Relaxed point defects in NSrF2NaCa (P3m1)

Each is one defect in a periodic cell, named by the atoms that it adds and removes. Nearby atoms may have rearranged, and its site needn't be the most stable one. Unless it was free, the lattice is the bulk crystal's, which may come from another functional.

Ca in place of one F atom (Ca10F17N9Na9Sr9, charge +3), loosely relaxed in r2SCAN:
54
Lattice="5.3677 -3.099 -8.4437 0 6.1981 -8.4437 5.3677 3.099 8.4437" pbc="T T T"
F 5.375 1.068 -13.767
F 3.604 4.151 -13.669
F 7.102 4.161 -13.645
Na 5.371 2.905 -12.574
Ca 3.147 3.883 -9.77
Ca 7.591 3.882 -9.772
Ca 5.369 5.163 -9.85
Ca 5.368 0.986 -9.737
N 5.372 3.201 -8.735
N 3.573 0.005 -8.44
N 10.732 6.195 -8.437
Sr 5.373 -1.029 -7.002
Sr 3.623 2.061 -7.031
Sr 7.122 2.063 -7.027
Sr 1.811 5.203 -7.041
Sr 5.374 5.161 -7.018
Sr 8.933 5.202 -7.026
F 3.643 4.172 -5.394
F 7.091 4.17 -5.389
F 5.365 7.157 -5.396
F 1.822 1.018 -5.329
F 8.924 1.018 -5.325
F 5.361 0.994 -5.213
Na 3.408 0.103 -4.132
Na 7.33 0.1 -4.135
Na 1.847 3.134 -4.058
Na 8.9 3.133 -4.055
Na 5.37 3.193 -4.101
Na 3.664 6.152 -4.099
Na 7.082 6.153 -4.104
F 3.629 2.224 -2.853
F 7.114 2.222 -2.858
F 1.959 5.129 -2.851
F 8.792 5.136 -2.856
F 7.056 8.151 -2.852
F 0.011 2.065 -2.84
F 5.376 5.169 -2.768
F 3.699 8.142 -2.849
Ca 1.753 1.054 -1.288
Ca 8.99 1.061 -1.294
Ca 5.372 1.556 -1.328
Ca 3.592 4.136 -1.208
Ca 7.149 4.139 -1.206
Ca 5.377 7.225 -1.204
N 3.676 -0.041 -0.29
N 7.069 -0.044 -0.29
N 1.798 3.107 0.004
N 5.37 3.156 0.107
N 3.621 6.176 0.101
N 7.118 6.172 0.104
Sr 3.558 2.038 1.411
Sr 7.185 2.041 1.416
Sr 5.37 5.172 1.561
Na 5.373 3.037 4.388

Ca in place of one F atom (Ca10F17N9Na9Sr9, charge -1, atomic moments summing to 0.6 μB), loosely relaxed in r2SCAN:
54
Lattice="5.3677 -3.099 -8.4437 0 6.1981 -8.4437 5.3677 3.099 8.4437" pbc="T T T"
Na 4.72 2.773 -12.679
Ca 7.114 4.084 -12.392
F 5.126 4.56 -11.418
F 5.398 -0.948 -11.28
F 6.999 2.031 -11.311
Ca 5.374 1.066 -9.692
Ca 3.578 4.134 -9.69
Ca 7.212 4.164 -9.516
N 3.589 0.032 -8.448
N 1.804 3.134 -8.435
N 5.39 3.128 -8.424
N 8.944 3.116 -8.349
Sr 5.383 -1.006 -7.108
Sr 1.799 5.242 -7.109
Sr 5.332 5.225 -7.08
Sr 3.595 2.103 -7.021
Sr 7.157 2.067 -7.028
Sr 9.006 5.237 -7.045
F 5.248 1.237 -5.284
F 9.081 1.306 -5.331
F 3.66 3.954 -5.26
F 10.648 3.973 -5.263
F 7.14 4.196 -5.305
F 8.675 7.232 -5.3
F 5.649 7.265 -5.289
F 1.808 1.036 -5.242
Na 7.205 0.842 -4.263
Na 4.256 5.864 -4.298
Na 3.592 -0.075 -4.059
Na 1.785 3.104 -4.074
Na 5.342 3.116 -4.021
Na 8.985 3.126 -4.006
Na 7.158 6.207 -3.998
F 3.586 2.127 -2.833
F 7.141 2.426 -2.814
F 5.534 5.053 -2.788
F 8.793 5.071 -2.775
F 3.635 7.234 -2.78
F 7.159 8.249 -2.842
Ca 1.798 1.072 -1.346
Ca 5.403 1.117 -1.258
Ca 8.917 1.119 -1.247
Ca 3.602 4.177 -1.234
Ca 7.162 4.179 -1.222
Ca 5.382 7.215 -1.237
N 3.603 0.041 -0.162
N 1.799 3.139 -0.085
N 7.166 0.045 0.017
N 5.371 3.129 -0.019
Sr 3.584 2.094 1.347
Sr 7.162 2.112 1.421
Sr 5.388 5.197 1.432
Na 5.407 3.101 4.363
N 5.348 3.134 8.281

Ca in place of one F atom (Ca10F17N9Na9Sr9, charge -3, atomic moments summing to 0.6 μB), loosely relaxed in r2SCAN:
54
Lattice="5.3677 -3.099 -8.4437 0 6.1981 -8.4437 5.3677 3.099 8.4437" pbc="T T T"
F 3.419 4.199 -13.788
Na 4.801 2.786 -12.688
Ca 7.166 4.102 -12.315
F 6.419 2.015 -11.45
F 5.09 4.593 -11.409
F 5.412 -0.855 -11.256
Ca 5.338 1.07 -9.674
Ca 3.569 4.15 -9.718
Ca 7.178 4.144 -9.47
N 3.579 0.051 -8.434
N 5.341 3.139 -8.383
N 8.94 3.144 -8.248
Sr 1.784 5.209 -7.172
Sr 5.408 -1.01 -7.085
Sr 5.33 5.231 -7.057
Sr 3.555 2.117 -7.021
Sr 7.131 2.063 -6.976
Sr 8.979 5.232 -6.989
F 9.035 1.478 -5.387
F 5.859 7.097 -5.386
F 1.829 1.11 -5.251
F 5.201 1.345 -5.283
F 3.746 3.998 -5.278
F 10.594 3.97 -5.343
F 7.174 4.199 -5.296
Na 4.361 5.969 -4.337
Na 7.375 0.723 -4.183
Na 3.695 -0.005 -4.076
Na 1.744 3.234 -4.07
Na 5.395 3.154 -4.007
Na 8.986 3.177 -3.999
Na 7.272 6.256 -3.987
F 1.983 -0.983 -2.877
F 3.598 2.197 -2.823
F 7.176 2.42 -2.811
F 5.699 5.085 -2.847
F 8.786 5.104 -2.782
F 3.291 6.134 -2.554
Ca 1.791 1.079 -1.372
Ca 5.428 1.104 -1.258
Ca 8.928 1.071 -1.253
Ca 5.251 7.204 -1.282
Ca 3.589 4.214 -1.236
Ca 7.164 4.176 -1.225
N 3.606 0.049 -0.172
N 1.799 3.162 -0.137
N 7.134 6.234 -0.065
N 5.367 3.141 -0.034
N 7.16 0.061 0.071
Sr 3.533 2.11 1.352
Sr 7.172 2.134 1.421
Sr 5.391 5.208 1.423
Na 5.411 3.152 4.372
N 5.36 3.121 8.304

Ca in place of one F atom (Ca10F17N9Na9Sr9, charge +2, atomic moments summing to 0.2 μB), relaxed in r2SCAN:
54
Lattice="5.3677 -3.099 -8.4437 0 6.1981 -8.4437 5.3677 3.099 8.4437" pbc="T T T"
N 5.367 3.095 -16.882
F 3.5 4.088 -13.768
F 7.233 4.087 -13.769
F 5.367 1.072 -13.711
Na 5.369 3.01 -12.537
Ca 3.159 3.883 -9.773
Ca 7.58 3.888 -9.773
Ca 5.368 0.999 -9.699
Ca 5.368 5.166 -9.651
N 5.371 3.17 -8.604
N 3.576 0.004 -8.437
N 7.159 0.005 -8.437
Sr 5.372 -1.035 -6.991
Sr 3.6 2.062 -7.018
Sr 7.137 2.061 -7.016
Sr 1.798 5.188 -7.017
Sr 8.941 5.188 -7.016
Sr 5.367 5.165 -6.887
F 1.825 1.011 -5.271
F 8.911 1.012 -5.27
F 5.365 1.121 -5.328
F 3.617 4.152 -5.337
F 7.115 4.155 -5.337
F 5.368 7.184 -5.337
Na 3.501 0.044 -4.092
Na 7.235 0.043 -4.094
Na 5.368 3.158 -4.086
Na 3.632 6.167 -4.085
Na 7.106 6.168 -4.085
Na 1.829 3.12 -4.034
Na 8.909 3.121 -4.037
F 0.004 2.067 -2.815
F 3.622 2.231 -2.819
F 7.12 2.23 -2.82
F 1.954 5.116 -2.82
F 8.787 5.118 -2.82
F 5.374 5.164 -2.794
F 3.704 8.15 -2.82
F 7.038 8.147 -2.819
Ca 1.761 1.051 -1.254
Ca 8.976 1.051 -1.255
Ca 5.374 1.523 -1.328
Ca 3.586 4.137 -1.203
Ca 7.15 4.137 -1.2
Ca 5.368 7.223 -1.203
N 3.638 -0.035 -0.163
N 7.098 -0.038 -0.161
N 5.366 3.166 0.085
N 3.634 6.167 0.085
N 7.101 6.168 0.085
Sr 3.565 2.047 1.426
Sr 7.172 2.049 1.424
Sr 5.369 5.167 1.556
Na 5.37 3.055 4.408

Ca in place of one F atom (Ca10F17N9Na9Sr9, charge -2, atomic moments summing to 0.3 μB), relaxed in r2SCAN:
54
Lattice="5.3677 -3.099 -8.4437 0 6.1981 -8.4437 5.3677 3.099 8.4437" pbc="T T T"
F 3.405 4.216 -13.769
Na 4.755 2.841 -12.668
Ca 7.212 3.978 -12.376
F 6.396 1.979 -11.529
F 5.243 4.7 -11.364
F 5.405 -0.905 -11.276
Ca 5.348 1.078 -9.686
Ca 3.584 4.165 -9.719
Ca 7.19 4.15 -9.495
N 3.584 0.052 -8.455
N 1.782 3.146 -8.492
N 5.36 3.147 -8.4
N 8.942 3.157 -8.246
Sr 5.388 -0.999 -7.103
Sr 1.791 5.215 -7.146
Sr 5.333 5.241 -7.076
Sr 3.572 2.119 -7.03
Sr 7.138 2.077 -6.985
Sr 8.979 5.253 -7.01
F 9.037 1.397 -5.377
F 10.585 4.02 -5.355
F 5.788 7.194 -5.376
F 3.708 3.962 -5.255
F 7.156 4.217 -5.299
F 1.822 1.107 -5.247
F 5.236 1.308 -5.249
Na 4.416 5.909 -4.328
Na 7.295 0.71 -4.205
Na 3.647 0.033 -4.084
Na 1.759 3.175 -4.067
Na 5.392 3.152 -4.005
Na 8.98 3.17 -4.017
Na 7.244 6.284 -4
F 1.973 -0.972 -2.871
F 3.615 2.158 -2.812
F 7.142 2.36 -2.799
F 5.722 5.081 -2.837
F 8.775 5.124 -2.789
F 3.287 6.065 -2.574
Ca 1.799 1.078 -1.347
Ca 8.948 1.085 -1.27
Ca 5.272 7.207 -1.261
Ca 5.39 1.136 -1.242
Ca 3.599 4.201 -1.202
Ca 7.171 4.186 -1.225
N 3.601 0.054 -0.15
N 1.796 3.163 -0.104
N 7.154 0.07 0.002
N 5.364 3.145 -0.007
Sr 3.542 2.104 1.399
Sr 7.176 2.141 1.404
Sr 5.395 5.217 1.442
Na 5.399 3.176 4.379
N 5.364 3.128 8.311

Ca in place of one N atom (Ca10F18N8Na9Sr9, charge +1), loosely relaxed in r2SCAN:
54
Lattice="5.3677 -3.099 -8.4437 0 6.1981 -8.4437 5.3677 3.099 8.4437" pbc="T T T"
F 3.674 4.062 -13.95
F 5.363 1.104 -13.764
F 7.082 4.097 -13.759
Na 5.272 3.145 -12.495
F 2.848 4.56 -11.564
F 5.436 -0.548 -11.223
F 3.699 1.947 -11.152
F 7.121 2.062 -11.165
F 8.541 4.81 -11.232
F 5.53 5.117 -11.15
Ca 1.735 5.188 -9.756
Ca 3.955 3.907 -9.738
Ca 5.343 1.08 -9.583
Ca 7.095 4.117 -9.584
N 7.136 6.219 -8.383
N 7.107 0.095 -8.299
N 5.383 3.082 -8.274
N 8.835 3.085 -8.305
Sr 3.51 2.092 -6.995
Sr 5.308 5.2 -6.997
Sr 5.33 -0.935 -6.901
Sr 1.829 5.148 -6.858
Sr 8.839 5.143 -6.913
Sr 7.121 2.086 -6.82
F 1.822 1.28 -5.379
F 5.175 7.058 -5.391
F 3.525 4.148 -5.28
F 5.258 1.072 -5.216
F 8.882 1.078 -5.242
F 7.088 4.196 -5.213
Na 3.495 0.179 -4.053
Na 1.753 3.228 -4.068
Na 3.444 6.143 -4.077
Na 6.969 6.193 -4.071
Na 7.139 -0.092 -3.97
Na 5.309 3.13 -4.007
Na 8.997 3.162 -3.983
F 3.551 2.263 -2.775
F 5.176 5.076 -2.778
F 7.122 2.101 -2.748
Ca 1.773 1.595 -1.36
Ca 4.856 6.959 -1.382
Ca 5.351 1.065 -1.215
Ca 8.807 1.12 -1.22
Ca 7.116 4.129 -1.212
Ca 3.53 4.154 -1.142
N 3.428 0.009 -0.135
N 7.071 6.323 -0.131
N 5.321 3.118 0.049
N 8.913 3.097 0.073
Sr 3.533 2.065 1.467
Sr 7.102 2.09 1.528
Sr 5.347 5.201 1.453
Na 5.22 3.228 4.435

Ca in place of one N atom (Ca10F18N8Na9Sr9, charge +3), relaxed in r2SCAN:
54
Lattice="5.3677 -3.099 -8.4437 0 6.1981 -8.4437 5.3677 3.099 8.4437" pbc="T T T"
F 5.368 1.106 -13.787
F 3.623 4.112 -13.748
F 7.111 4.116 -13.739
Na 5.365 3.107 -12.508
F 3.624 2.128 -11.234
F 7.114 2.126 -11.233
F 1.986 5.126 -11.247
F 8.752 5.12 -11.243
F 5.367 5.154 -11.226
Ca 5.366 1.44 -9.774
Ca 3.586 4.092 -9.644
Ca 7.144 4.094 -9.644
Ca 5.366 -1.137 -9.525
N 5.365 3.092 -8.357
N 7.111 6.119 -8.352
N 3.621 6.12 -8.35
Sr 3.555 2.019 -7
Sr 7.18 2.022 -7
Sr 1.842 5.09 -6.953
Sr 8.894 5.088 -6.955
Sr 5.368 5.109 -6.88
Sr 5.37 -0.945 -6.719
F 1.878 0.947 -5.314
F 5.367 1.017 -5.279
F 8.847 0.956 -5.313
F 3.531 4.082 -5.273
F 7.207 4.082 -5.276
F 5.367 7.226 -5.24
Na 3.623 -0.048 -4.059
Na 7.114 -0.045 -4.06
Na 1.816 3.111 -4.083
Na 8.927 3.107 -4.089
Na 5.367 3.049 -4.019
Na 3.528 6.196 -4.013
Na 7.209 6.192 -4.012
F 3.703 1.979 -2.809
F 7.033 1.977 -2.808
F 5.376 5.129 -2.78
Ca 2.314 0.816 -1.37
Ca 8.422 0.811 -1.377
Ca 5.365 7.031 -1.277
Ca 5.367 0.988 -1.174
Ca 3.613 4.086 -1.218
Ca 7.124 4.085 -1.223
N 1.717 2.947 -0.097
N 9.014 2.942 -0.093
N 5.369 3.049 0.037
N 3.591 6.181 0.02
N 7.14 6.182 0.024
Sr 3.582 2.03 1.482
Sr 7.156 2.026 1.479
Sr 5.365 5.118 1.503
Na 5.383 3.043 4.376
F 5.371 5.18 5.185

Ca in place of one N atom (Ca10F18N8Na9Sr9, charge +5), relaxed in r2SCAN:
54
Lattice="5.3677 -3.099 -8.4437 0 6.1981 -8.4437 5.3677 3.099 8.4437" pbc="T T T"
F 5.309 1.087 -13.815
F 3.581 4.048 -13.81
F 7.064 4.086 -13.672
Na 5.29 3.057 -12.442
F 7.134 2.121 -11.241
F 5.402 5.098 -11.23
Ca 5.25 1.004 -9.684
Ca 3.503 4.066 -9.674
Ca 7.017 4.035 -9.634
N 7.023 -0.168 -8.485
N 8.932 3.158 -8.463
N 7.228 6.145 -8.456
N 5.311 3.05 -8.391
N 3.472 6.15 -8.421
Sr 3.482 2.016 -6.962
Sr 7.077 2.001 -6.996
Sr 5.306 5.091 -6.966
Sr 5.269 -0.941 -6.918
Sr 1.832 5.062 -6.923
Sr 8.798 5.063 -6.938
F 7.12 4.078 -5.358
F 5.279 0.975 -5.339
F 3.478 4.086 -5.334
F 8.812 0.913 -5.153
F 5.214 7.164 -5.139
Na 3.475 -0.136 -4.105
Na 6.899 0.036 -4.113
Na 5.24 3.015 -4.052
Na 1.62 3.121 -4.109
Na 8.866 3.138 -4.065
Na 3.498 5.954 -4.109
Na 7.179 6.118 -4.051
F 3.195 1.863 -3.048
F 10.618 2.196 -2.878
F 7.204 8.135 -2.85
F 6.995 1.987 -2.814
F 5.24 5.07 -2.812
F 8.829 5.095 -2.737
Ca 1.356 0.854 -1.675
Ca 8.667 1.24 -1.365
Ca 5.411 6.898 -1.361
Ca 5.622 0.699 -1.289
Ca 3.443 4.483 -1.307
Ca 7.045 4.08 -1.193
Ca 3.487 1.978 -0.85
N 5.228 3.02 0.015
N 8.882 3.008 0.043
N 7.049 6.214 0.048
Sr 7.07 2.012 1.489
Sr 5.286 5.114 1.488
Sr 3.495 1.998 1.834
F 7.002 4.031 3.118
Na 5.349 3.062 4.344
F 4.839 2.8 6.606

Ca in place of one N atom (Ca10F18N8Na9Sr9, charge -1), loosely relaxed in r2SCAN:
54
Lattice="5.3677 -3.099 -8.4437 0 6.1981 -8.4437 5.3677 3.099 8.4437" pbc="T T T"
F 3.543 4.144 -13.728
F 5.37 0.876 -13.59
F 7.295 4.204 -13.581
Na 5.422 3.064 -12.559
F 2.062 4.995 -11.457
F 5.356 -0.823 -11.329
F 8.767 5.069 -11.323
Ca 5.346 0.996 -9.702
Ca 3.558 4.139 -9.725
Ca 7.179 4.165 -9.7
N 7.1 -0.044 -8.439
N 5.375 3.091 -8.449
N 8.968 3.179 -8.439
Sr 3.567 2.082 -7.044
Sr 7.147 2.073 -7.037
Sr 1.866 5.113 -6.956
Sr 5.344 5.163 -7.045
Sr 5.366 -0.823 -6.777
Sr 8.754 5.055 -6.768
F 8.916 1.04 -5.254
F 1.845 1.052 -5.259
F 3.583 4.124 -5.251
F 5.37 7.161 -5.257
F 5.425 1.094 -5.195
F 7.118 4.05 -5.2
Na 3.616 -0.027 -4.062
Na 5.344 3.108 -4.05
Na 7.192 6.165 -4.068
Na 7.174 -0.021 -4.028
Na 1.778 3.114 -4.043
Na 8.966 3.088 -4.033
Na 3.555 6.192 -4.038
F 5.379 -1.013 -2.877
F 3.629 2.103 -2.863
F 7.092 2.103 -2.873
F 5.363 5.097 -2.87
F 8.931 5.139 -2.884
F 1.834 5.135 -2.835
Ca 2.086 1.157 -1.378
Ca 8.629 1.211 -1.413
Ca 5.413 6.902 -1.392
Ca 5.372 1.052 -1.217
Ca 3.569 4.134 -1.197
Ca 7.142 4.111 -1.224
N 3.625 0.018 -0.062
N 7.157 6.143 -0.065
N 7.164 0.027 -0.035
Ca 10.536 0.095 0.015
N 5.325 3.125 0.001
N 8.921 3.072 -0.041
Sr 7.154 2.059 1.443
Sr 3.537 2.01 1.466
Sr 5.39 5.218 1.467
Na 5.387 3.083 4.54

Ca in place of one N atom (Ca10F18N8Na9Sr9, charge -3), relaxed in r2SCAN:
54
Lattice="5.3677 -3.099 -8.4437 0 6.1981 -8.4437 5.3677 3.099 8.4437" pbc="T T T"
F 5.363 0.974 -13.641
F 3.527 4.168 -13.63
F 7.196 4.159 -13.639
Na 5.358 3.103 -12.535
F 5.346 -0.693 -11.407
F 2.093 4.985 -11.407
F 8.627 5.012 -11.417
F 3.589 2.075 -11.29
F 7.123 2.075 -11.298
F 5.359 5.144 -11.284
Ca 5.367 0.997 -9.689
Ca 3.543 4.148 -9.687
Ca 7.187 4.149 -9.697
N 5.367 3.102 -8.45
Ca 0.014 6.198 -8.421
Sr 7.17 2.059 -7.071
Sr 3.589 2.058 -7.037
Sr 5.376 5.159 -7.03
Sr 5.371 -0.964 -6.895
Sr 1.862 5.122 -6.884
Sr 8.887 5.128 -6.911
F 1.811 1.024 -5.257
F 8.939 1.034 -5.273
F 5.373 7.205 -5.256
F 5.354 0.996 -5.23
F 3.562 4.122 -5.235
F 7.188 4.125 -5.248
Na 7.097 -0.016 -4.064
Na 1.781 3.134 -4.054
Na 5.367 3.095 -4.055
Na 8.936 3.147 -4.07
Na 7.201 6.162 -4.058
Na 3.622 -0.026 -4.048
Na 3.533 6.176 -4.049
F 3.578 2.061 -2.845
F 7.139 2.087 -2.849
F 5.384 5.159 -2.843
Ca 8.737 1.149 -1.352
Ca 1.985 1.138 -1.319
Ca 5.375 7.003 -1.314
Ca 5.364 1.046 -1.198
Ca 3.587 4.123 -1.198
Ca 7.144 4.125 -1.201
N 3.615 0.009 -0.017
N 7.122 0.014 -0.041
N 1.825 3.119 -0.027
N 5.357 3.103 0.024
N 8.914 3.111 -0.036
N 3.569 6.15 -0.029
N 7.168 6.155 -0.016
Sr 3.539 2.023 1.471
Sr 7.212 2.027 1.459
Sr 5.378 5.216 1.47
Na 5.361 3.079 4.509

Ca in place of one N atom (Ca10F18N8Na9Sr9, charge +2, atomic moments summing to 0.3 μB), loosely relaxed in r2SCAN:
54
Lattice="5.3677 -3.099 -8.4437 0 6.1981 -8.4437 5.3677 3.099 8.4437" pbc="T T T"
F 3.679 4.067 -13.9
F 5.365 1.074 -13.746
F 7.115 4.106 -13.744
Na 5.309 3.128 -12.514
F 2.579 4.709 -11.547
F 5.417 -0.655 -11.243
F 3.681 1.996 -11.194
F 7.141 2.067 -11.19
F 8.626 4.916 -11.241
F 5.474 5.108 -11.195
Ca 3.915 3.932 -9.794
Ca 5.331 1.081 -9.612
Ca 7.089 4.129 -9.613
Ca 1.681 5.221 -9.606
N 7.107 0.094 -8.323
N 5.345 3.105 -8.311
N 8.835 3.087 -8.325
Sr 3.506 2.08 -7
Sr 5.311 5.21 -6.999
Sr 5.326 -0.942 -6.93
Sr 7.096 2.093 -6.858
Sr 8.845 5.149 -6.934
Sr 1.842 5.132 -6.767
F 1.78 1.147 -5.29
F 3.542 4.143 -5.264
F 5.264 7.161 -5.299
F 5.295 1.051 -5.243
F 8.913 1.052 -5.23
F 7.107 4.174 -5.242
Na 3.596 0.136 -4.061
Na 1.758 3.209 -4.051
Na 7.05 6.114 -4.068
Na 3.468 6.163 -4.054
Na 7.114 -0.063 -3.993
Na 5.318 3.126 -4.015
Na 8.97 3.163 -3.992
F 7.116 2.09 -2.759
F 3.558 2.225 -2.797
F 5.214 5.099 -2.796
Ca 1.811 1.606 -1.363
Ca 4.869 6.925 -1.372
Ca 8.784 1.117 -1.258
Ca 5.339 1.076 -1.202
Ca 7.101 4.127 -1.201
Ca 3.53 4.155 -1.151
N 3.405 0.02 -0.091
N 7.049 6.331 -0.093
N 7.133 0.019 0.045
N 5.321 3.121 0.049
N 8.912 3.094 0.045
Sr 3.537 2.079 1.474
Sr 7.118 2.083 1.516
Sr 5.335 5.191 1.467
Na 5.245 3.211 4.416

Ca in place of one N atom (Ca10F18N8Na9Sr9, charge +4, atomic moments summing to 0.3 μB), relaxed in r2SCAN:
54
Lattice="5.3677 -3.099 -8.4437 0 6.1981 -8.4437 5.3677 3.099 8.4437" pbc="T T T"
F 5.366 1.117 -13.791
F 3.631 4.107 -13.747
F 7.1 4.111 -13.743
Na 5.367 3.098 -12.477
F 3.609 2.114 -11.218
F 7.129 2.112 -11.219
F 5.37 5.173 -11.227
F 8.88 5.185 -11.197
Ca 5.368 1.375 -9.773
Ca 3.583 4.09 -9.652
Ca 7.148 4.089 -9.651
Ca 5.368 -1.264 -9.454
N 5.366 3.068 -8.379
N 3.599 6.125 -8.363
N 7.135 6.123 -8.365
Sr 3.549 2.023 -7.006
Sr 7.185 2.025 -7.006
Sr 1.863 5.078 -6.928
Sr 5.366 5.104 -6.898
Sr 8.87 5.076 -6.929
Sr 5.366 -0.895 -6.649
F 1.883 0.952 -5.315
F 5.367 1.044 -5.279
F 8.852 0.956 -5.311
F 3.516 4.083 -5.308
F 7.219 4.081 -5.31
F 5.369 7.209 -5.255
Na 3.606 -0.044 -4.055
Na 7.132 -0.043 -4.055
Na 1.8 3.105 -4.084
Na 8.94 3.102 -4.085
Na 5.368 3.073 -4.049
Na 3.534 6.199 -4.015
Na 7.199 6.191 -4.014
F 1.862 -1.011 -2.752
F 3.738 2.013 -2.831
F 6.999 2.012 -2.831
F 5.371 5.124 -2.777
Ca 2.387 0.888 -1.421
Ca 8.349 0.884 -1.424
Ca 5.366 6.985 -1.314
Ca 5.368 0.991 -1.172
Ca 3.614 4.089 -1.23
Ca 7.118 4.085 -1.231
N 1.698 2.887 -0.093
N 9.034 2.885 -0.094
N 5.365 3.053 0.034
N 3.603 6.193 0.013
N 7.129 6.194 0.013
Sr 3.587 2.025 1.492
Sr 7.149 2.024 1.487
Sr 5.367 5.126 1.508
Na 5.383 3.043 4.337
F 5.373 5.139 5.259

Ca in place of one Na atom (Ca10F18N9Na8Sr9, charge +1), loosely relaxed in r2SCAN:
54
Lattice="5.3677 -3.099 -8.4437 0 6.1981 -8.4437 5.3677 3.099 8.4437" pbc="T T T"
F 5.371 1.13 -13.669
F 3.665 4.083 -13.673
F 7.073 4.084 -13.678
Ca 5.37 3.101 -12.484
F 3.659 2.111 -11.334
F 7.092 2.12 -11.342
F 5.379 5.085 -11.34
Ca 5.37 0.993 -9.67
Ca 3.544 4.151 -9.663
Ca 7.191 4.151 -9.665
N 5.368 3.098 -8.501
Sr 5.371 -1.017 -7.067
Sr 1.814 5.16 -7.064
Sr 8.934 5.157 -7.06
Sr 3.586 2.075 -7.028
Sr 7.155 2.075 -7.03
Sr 5.364 5.158 -7.034
F 1.792 1.038 -5.268
F 5.365 1.018 -5.265
F 8.935 1.036 -5.269
F 3.56 4.139 -5.261
F 7.167 4.143 -5.261
F 5.367 7.223 -5.269
Na 3.556 0.062 -4.038
Na 7.179 0.059 -4.035
Na 8.913 3.049 -4.04
Na 1.829 3.05 -4.04
Na 5.369 3.099 -4.049
Na 3.637 6.193 -4.039
Na 7.096 6.196 -4.035
F 1.819 -1.043 -2.862
F 3.595 2.073 -2.832
F 7.147 2.075 -2.833
F 5.369 5.15 -2.834
Ca 1.792 1.041 -1.251
Ca 8.946 1.039 -1.25
Ca 5.369 7.226 -1.256
Ca 5.373 1.061 -1.228
Ca 3.601 4.124 -1.234
Ca 7.135 4.119 -1.233
N 3.584 0.014 -0.019
N 7.155 0.01 -0.011
N 1.802 3.105 -0.011
N 5.368 3.104 0.018
N 8.937 3.105 -0.012
N 3.587 6.193 -0.012
N 7.15 6.19 -0.013
Sr 3.585 2.064 1.423
Sr 7.158 2.069 1.422
Sr 5.369 5.162 1.424
Na 5.367 3.099 4.403
F 3.565 2.06 5.585
F 5.368 5.185 5.581
N 5.368 3.097 8.429
